Relaxed surfaces of CsYTe2 (P63/mmc)

Miller indices refer to the conventional cell with roughly a = 4.5 Å, c = 17.7 Å. A slab's termination, or an adsorbate's site, needn't be the most stable one. Unless it was free, the lattice is the bulk crystal's, which may come from another functional.

A (0001) slab (4 Cs, 8 Te and 4 Y atoms), relaxed in r2SCAN+rVV10:
16
Lattice="4.4997 0 0 0 7.7936 0 0 0 34.0751" pbc="T T F"
Cs 2.25 6.482 8.556
Te 2.25 1.339 10.892
Te 0 5.161 10.932
Y 0 0.028 12.597
Y 2.25 3.872 12.634
Te 0 2.598 14.326
Te 2.25 6.496 14.301
Cs 2.25 1.301 17.049
Cs 0 5.198 17.026
Te 2.25 6.495 19.749
Te 0 2.6 19.774
Y 0 7.769 21.441
Y 2.25 3.925 21.478
Te 2.25 1.265 23.143
Te 0 5.236 23.183
Cs 0 2.586 25.519

A (10-10) slab (6 Cs, 12 Te and 6 Y atoms), relaxed in r2SCAN+rVV10 with the first 8 atoms held:
24
Lattice="4.4997 0 0 0 17.6951 0 0 0 29.3694" pbc="T T F"
Cs 2.25 4.424 13.386
Te 2.25 10.547 13.386
Te 2.25 15.996 13.386
Y 0 0 14.685
Y 0 8.848 14.685
Te 2.25 1.699 15.984
Te 2.25 7.148 15.984
Cs 2.25 13.271 15.984
Cs 2.25 13.271 8.038
Te 0 10.458 9.39
Te 0 16.084 9.39
Y 2.25 9.017 10.879
Y 2.25 17.526 10.879
Te 0 1.643 12.027
Te 0 7.205 12.027
Cs 0 13.271 11.992
Te 0 10.49 17.342
Te 0 16.052 17.342
Cs 0 4.424 17.378
Y 2.25 0.169 18.49
Y 2.25 8.678 18.49
Te 0 1.611 19.98
Te 0 7.237 19.98
Cs 2.25 4.424 21.332

A (10-12) slab (6 Cs, 12 Te and 6 Y atoms), relaxed in r2SCAN+rVV10:
24
Lattice="4.4997 0 0 0 19.3354 0 0 0 27.2597" pbc="T T F"
Te 0 13.966 8.227
Cs 0 10.242 9
Te 2.25 7.06 9.574
Y 2.25 14.38 10.116
Cs 0 0.017 10.306
Y 0 5.226 10.409
Te 2.25 3.045 10.535
Te 2.25 11.916 11.795
Te 0 15.71 11.914
Cs 2.25 8.521 13.062
Te 0 5.505 13.389
Y 2.25 3.385 13.63
Y 0 13.053 13.63
Te 0 1.265 13.871
Cs 2.25 17.584 14.198
Te 0 10.395 15.346
Te 2.25 14.189 15.465
Te 2.25 3.725 16.725
Y 0 1.543 16.851
Cs 0 6.753 16.954
Y 2.25 11.725 17.143
Te 2.25 19.045 17.686
Cs 0 15.863 18.26
Te 0 12.139 19.033

A (0001) slab (8 Cs, 16 Te and 8 Y atoms), relaxed in r2SCAN+rVV10 with the first 18 atoms held:
32
Lattice="4.4997 0 0 0 7.7936 0 0 0 51.7703" pbc="T T F"
Cs 2.25 1.299 17.038
Cs 0 5.196 17.038
Te 0 2.598 19.762
Te 2.25 6.495 19.762
Y 0 0 21.461
Y 2.25 3.897 21.461
Te 2.25 1.299 23.161
Te 0 5.196 23.161
Cs 0 2.598 25.885
Cs 2.25 6.495 25.885
Te 2.25 1.299 28.61
Te 0 5.196 28.61
Y 0 0 30.309
Y 2.25 3.897 30.309
Te 0 2.598 32.008
Te 2.25 6.495 32.008
Cs 2.25 1.299 34.733
Cs 0 5.196 34.733
Cs 2.25 6.482 8.556
Te 2.25 1.339 10.892
Te 0 5.161 10.932
Y 0 0.028 12.597
Y 2.25 3.872 12.634
Te 0 2.598 14.326
Te 2.25 6.496 14.301
Te 2.25 6.495 37.444
Te 0 2.6 37.47
Y 0 7.769 39.136
Y 2.25 3.925 39.173
Te 2.25 1.265 40.838
Te 0 5.236 40.878
Cs 0 2.586 43.214

A (10-10) slab (10 Cs, 20 Te and 10 Y atoms), relaxed in r2SCAN+rVV10 with the first 14 atoms held:
40
Lattice="4.4997 0 0 0 17.6951 0 0 0 37.163" pbc="T T F"
Te 2.25 1.699 15.984
Te 2.25 7.148 15.984
Cs 2.25 13.271 15.984
Cs 0 4.424 17.283
Te 0 10.547 17.283
Te 0 15.996 17.283
Y 2.25 0 18.581
Y 2.25 8.848 18.581
Te 0 1.699 19.88
Te 0 7.148 19.88
Cs 0 13.271 19.88
Cs 2.25 4.424 21.179
Te 2.25 10.547 21.179
Te 2.25 15.996 21.179
Cs 2.25 13.271 7.99
Te 0 10.541 9.415
Te 0 16.002 9.415
Y 2.25 9.162 10.946
Y 2.25 17.381 10.946
Te 0 1.552 11.986
Te 0 7.296 11.986
Cs 0 13.271 12.046
Cs 2.25 4.424 13.031
Te 2.25 10.631 13.515
Te 2.25 15.912 13.515
Y 0 0.027 14.701
Y 0 8.821 14.701
Y 0 8.875 22.461
Y 0 17.668 22.461
Te 2.25 1.783 23.648
Te 2.25 7.065 23.648
Cs 2.25 13.271 24.132
Cs 0 4.424 25.117
Te 0 10.399 25.177
Te 0 16.144 25.177
Y 2.25 0.314 26.217
Y 2.25 8.534 26.217
Te 0 1.694 27.748
Te 0 7.154 27.748
Cs 2.25 4.424 29.173

A (10-12) slab (10 Cs, 20 Te and 10 Y atoms), relaxed in r2SCAN+rVV10 with the first 14 atoms held:
40
Lattice="4.4997 0 0 0 19.3354 0 0 0 34.3922" pbc="T T F"
Te 0 1.306 14.134
Cs 2.25 17.625 14.224
Te 0 10.45 15.322
Te 2.25 14.084 15.503
Cs 0 6.91 16.602
Te 2.25 3.893 16.692
Y 0 1.814 17.196
Y 2.25 11.482 17.196
Te 2.25 19.071 17.7
Cs 0 16.054 17.79
Te 2.25 8.88 18.889
Te 0 12.513 19.07
Cs 2.25 5.339 20.168
Te 0 2.322 20.258
Te 0 13.991 8.259
Cs 0 10.246 8.989
Te 2.25 7.032 9.516
Y 2.25 14.4 10.142
Y 0 5.176 10.321
Cs 0 0.03 10.468
Te 2.25 2.997 10.528
Te 2.25 11.917 11.79
Te 0 15.736 11.953
Cs 2.25 8.493 13.018
Te 0 5.471 13.269
Y 2.25 3.357 13.637
Y 0 13.067 13.633
Y 2.25 0.272 20.755
Y 0 9.896 20.76
Te 0 17.493 21.124
Cs 2.25 14.471 21.375
Te 0 7.228 22.44
Te 2.25 11.047 22.602
Te 2.25 0.631 23.865
Cs 0 3.598 23.924
Y 0 17.787 24.072
Y 2.25 8.564 24.25
Te 2.25 15.932 24.876
Cs 0 12.718 25.403
Te 0 8.973 26.134
